Relaxed structures from a DFT study of gaseous SiHEt3; name: triethylsilane

They can include metastable forms and fragments. An ion may have rearranged or come apart. Learned potentials proposed many of the starting structures.

The neutral form of SiHEt3 (6 C, 16 H and 1 Si atoms, singlet), relaxed in ωB97X-D3(BJ):
23
pbc="F F F"
Si -0.6 -0.073 -0.366
H -1.709 0.289 -1.303
C -1.994 0.835 1.963
C -1.327 -0.395 1.335
H -2.449 0.607 2.941
H -1.267 1.648 2.121
H -2.791 1.234 1.313
H -0.525 -0.774 1.993
H -2.054 -1.222 1.245
C 0.921 -1.438 -2.37
C 0.248 -1.623 -1.004
H 1.373 -2.373 -2.74
H 0.199 -1.097 -3.13
H 1.723 -0.683 -2.323
H 0.988 -1.952 -0.253
H -0.506 -2.428 -1.054
C 1.799 1.114 0.629
C 0.609 1.364 -0.305
H 2.376 0.227 0.317
H 1.467 0.935 1.665
H 2.497 1.967 0.651
H 0.061 2.27 0.005
H 0.962 1.568 -1.331

The cation of SiHEt3 (6 C, 16 H and 1 Si atoms, charge +1, doublet), relaxed in ωB97X-D3(BJ):
23
pbc="F F F"
Si -0.746 -0.29 -0.351
H -1.704 0.303 -1.311
C -1.943 0.908 1.968
C -1.331 -0.376 1.395
H -2.423 0.711 2.938
H -1.177 1.681 2.14
H -2.71 1.33 1.3
H -0.528 -0.776 2.035
H -2.099 -1.177 1.35
C 0.976 -1.39 -2.367
C 0.296 -1.657 -1.019
H 1.42 -2.314 -2.766
H 0.264 -1.015 -3.118
H 1.793 -0.657 -2.272
H 1.012 -1.986 -0.248
H -0.435 -2.487 -1.117
C 1.764 1.106 0.608
C 0.636 1.388 -0.307
H 2.381 0.255 0.285
H 1.452 0.989 1.657
H 2.425 2 0.577
H -0.137 2.104 0.015
H 0.816 1.35 -1.393
